Relaxed structures: R-3m Bi2Se3(0001) on R-3 ZnGeO3(0001)

4 cells of Bi2Se3(0001) on 3 of ZnGeO3(0001), with [11-20] along [10-10]; the film is strained by +3.7% and +3.7% in the plane and −3.9% along its normal. The learned potential PET-MAD placed the film on the substrate, for up to three pairs of terminations. DFT then relaxed up to 6 Å on each side of the interface, with the rest of the substrate held and the rest of the film rigid, and the same atoms of each slab alone.

The interface (24 Bi, 24 Ge, 72 O, 36 Se and 24 Zn atoms), relaxed in r2SCAN+rVV10:
180
Lattice="0 8.6005 0 -7.4482 -4.3002 0 0 0 57.6" pbc="T T F"
Zn -4.964 -0.001 6.581
Zn -7.447 4.299 6.581
Zn -2.481 4.299 6.581
O -5.872 -1.62 6.861
O -3.107 0.025 6.858
O -5.917 1.595 6.857
O -0.952 1.595 6.857
O -3.389 2.681 6.861
O -5.59 4.325 6.858
O -0.625 4.325 6.858
O -3.434 5.895 6.857
O -0.906 6.981 6.861
Ge -2.483 -1.434 7.817
Ge -4.966 2.866 7.817
Ge -0.001 2.866 7.817
Ge -4.966 -2.868 7.975
Ge -2.483 1.432 7.975
Ge 0 5.733 7.975
O -6.582 -2.705 8.967
O -4.015 -1.551 8.969
O -6.782 -0.047 8.969
O -1.817 -0.047 8.969
O -4.099 1.595 8.967
O -6.498 2.75 8.969
O -1.532 2.75 8.969
O -4.3 4.253 8.969
O -1.616 5.896 8.967
Zn -4.965 -0.001 9.789
Zn -2.482 4.299 9.789
Zn 0.001 8.599 9.789
Zn -2.483 -1.433 10.683
Zn -4.965 2.867 10.683
Zn 0 2.867 10.683
O -5.615 -1.367 11.471
O -3.457 0.121 11.471
O -5.824 1.246 11.471
O -0.859 1.246 11.471
O -3.132 2.933 11.471
O -5.94 4.421 11.471
O -0.974 4.421 11.471
O -3.342 5.546 11.471
O -0.65 7.234 11.471
Ge -4.965 -2.867 12.379
Ge -2.483 1.433 12.379
Ge 0 5.734 12.379
Ge -4.965 0 12.676
Ge 0 0 12.676
Ge -2.483 4.3 12.676
O -6.474 -2.988 13.585
O -4.316 -1.5 13.585
O -6.589 0.187 13.585
O -1.624 0.187 13.585
O -3.991 1.313 13.585
O -6.798 2.8 13.585
O -1.833 2.8 13.585
O -4.107 4.487 13.585
O -1.509 5.613 13.585
Zn -2.483 -1.433 14.362
Zn -4.965 2.867 14.362
Zn 0 2.867 14.362
Zn -4.965 -2.867 15.29
Zn -2.483 1.433 15.29
Zn 0 5.734 15.29
O -5.94 -1.313 16.067
O -3.342 -0.187 16.067
O -5.615 1.5 16.067
O -0.65 1.5 16.067
O -3.457 2.988 16.067
O -5.824 4.113 16.067
O -0.859 4.113 16.067
O -3.132 5.8 16.067
O -0.974 7.288 16.067
Ge -4.965 0 16.975
Ge 0 0 16.975
Ge -2.483 4.3 16.975
Ge -2.483 -1.433 17.272
Ge -4.965 2.867 17.272
Ge 0 2.867 17.272
O -6.798 -2.933 18.181
O -4.107 -1.246 18.181
O -6.474 -0.121 18.181
O -1.509 -0.121 18.181
O -4.316 1.367 18.181
O -6.589 3.054 18.181
O -1.624 3.054 18.181
O -3.991 4.179 18.181
O -1.833 5.667 18.181
Zn -2.485 1.426 18.949
Zn -4.958 5.736 18.949
Zn -0.006 5.739 18.949
Zn -7.441 -4.289 19.882
Zn -4.982 0 19.881
Zn -2.478 4.286 19.883
O -3.145 0.055 20.644
O -3.446 5.85 20.642
O -0.863 6.992 20.643
O -5.846 -1.607 20.685
O -5.911 1.56 20.703
O -0.953 1.565 20.681
O -3.363 2.7 20.705
O -5.627 4.338 20.704
O -0.654 4.34 20.683
Ge -2.484 7.165 21.62
Ge -4.967 2.866 21.704
Ge -0.002 2.865 21.684
Ge -2.49 1.429 21.822
Ge -4.962 5.728 21.823
Ge 0 5.739 21.822
O -4.005 -1.588 22.742
O -1.857 -0.042 22.739
O -1.59 5.926 22.74
O -6.532 -2.68 22.805
O -6.831 -0.018 22.805
O -4.066 1.593 22.807
O -6.52 2.723 22.807
O -1.54 2.695 22.803
O -4.314 4.281 22.808
Zn -4.979 -0.026 23.185
Zn -0.018 0.021 23.192
Zn -2.456 4.303 23.197
Se -5.028 -1.349 25.663
Se -1.15 0.68 25.661
Se -4.993 2.851 25.694
Se -1.337 4.91 25.663
Bi -0.026 2.848 27.081
Bi -3.841 0.689 27.183
Bi -7.429 2.935 27.182
Bi -3.7 4.924 27.18
Se -6.149 0.694 29.035
Se -2.534 2.923 29.037
Se -6.277 4.938 29.032
Se -2.508 -1.447 29.053
Bi -4.986 -1.439 30.909
Bi -1.261 0.711 30.909
Bi -4.986 2.861 30.909
Bi -1.261 5.011 30.909
Se -3.743 0.708 32.389
Se -0.019 2.858 32.389
Se -3.743 5.008 32.389
Se -0.019 7.159 32.389
Se -6.223 -3.588 35.042
Se -2.498 -1.438 35.042
Se -6.223 0.712 35.042
Se -2.498 2.862 35.042
Bi -4.981 -1.436 36.521
Bi -1.256 0.714 36.521
Bi -4.981 2.864 36.521
Bi -1.256 5.014 36.521
Se -3.741 0.71 38.389
Se -0.016 2.86 38.389
Se -3.741 5.01 38.389
Se -0.016 7.16 38.389
Bi -6.227 -3.589 40.261
Bi -2.503 -1.439 40.261
Bi -6.227 0.711 40.261
Bi -2.503 2.861 40.261
Se -4.984 -1.442 41.741
Se -1.26 0.708 41.741
Se -4.984 2.858 41.741
Se -1.26 5.008 41.741
Se -3.74 0.712 44.394
Se -0.016 2.862 44.394
Se -3.74 5.012 44.394
Se -0.016 7.162 44.394
Bi -6.222 -3.586 45.873
Bi -2.498 -1.436 45.873
Bi -6.222 0.714 45.873
Bi -2.498 2.864 45.873
Se -4.978 -1.439 47.721
Se -1.253 0.711 47.721
Se -4.978 2.861 47.721
Se -1.253 5.011 47.721
Bi -3.741 0.711 49.604
Bi -0.017 2.861 49.604
Bi -3.741 5.011 49.604
Bi -0.017 7.162 49.604
Se -6.22 -3.591 51.056
Se -2.496 -1.441 51.056
Se -6.22 0.709 51.056
Se -2.496 2.86 51.056

The strained slab of R-3m Bi2Se3(0001) alone (24 Bi and 36 Se atoms), relaxed in r2SCAN+rVV10:
60
Lattice="0 8.6005 0 -7.4482 -4.3002 0 0 0 38.4" pbc="T T F"
Se -4.997 -1.466 6.506
Se -1.273 0.684 6.506
Se -4.997 2.834 6.506
Se -1.273 4.984 6.506
Bi -3.756 0.688 7.973
Bi -0.031 2.838 7.973
Bi -3.756 4.988 7.973
Bi -0.031 7.138 7.973
Se -6.238 0.684 9.846
Se -2.514 2.834 9.846
Se -6.238 4.984 9.846
Se -2.514 7.134 9.846
Bi -4.996 -1.458 11.718
Bi -1.272 0.692 11.718
Bi -4.996 2.842 11.718
Bi -1.272 4.992 11.718
Se -3.753 0.689 13.198
Se -0.029 2.839 13.198
Se -3.753 4.989 13.198
Se -0.029 7.139 13.198
Se -6.233 0.693 15.851
Se -2.509 2.843 15.851
Se -6.233 4.993 15.851
Se -2.509 7.143 15.851
Bi -4.991 -1.456 17.33
Bi -1.267 0.695 17.33
Bi -4.991 2.845 17.33
Bi -1.267 4.995 17.33
Se -3.751 0.691 19.199
Se -0.026 2.841 19.199
Se -3.751 4.991 19.199
Se -0.026 7.141 19.199
Bi -6.237 0.692 21.07
Bi -2.513 2.842 21.07
Bi -6.237 4.992 21.07
Bi -2.513 7.142 21.07
Se -4.994 -1.461 22.55
Se -1.27 0.689 22.55
Se -4.994 2.839 22.55
Se -1.27 4.989 22.55
Se -3.75 0.693 25.203
Se -0.026 2.843 25.203
Se -3.75 4.993 25.203
Se -0.026 7.143 25.203
Bi -6.232 0.695 26.682
Bi -2.508 2.845 26.682
Bi -6.232 4.995 26.682
Bi -2.508 7.145 26.682
Se -4.988 -1.459 28.53
Se -1.264 0.692 28.53
Se -4.988 2.842 28.53
Se -1.264 4.992 28.53
Bi -3.751 0.692 30.413
Bi -0.027 2.842 30.413
Bi -3.751 4.992 30.413
Bi -0.027 7.142 30.413
Se -6.23 0.69 31.865
Se -2.506 2.84 31.865
Se -6.23 4.99 31.865
Se -2.506 7.141 31.865
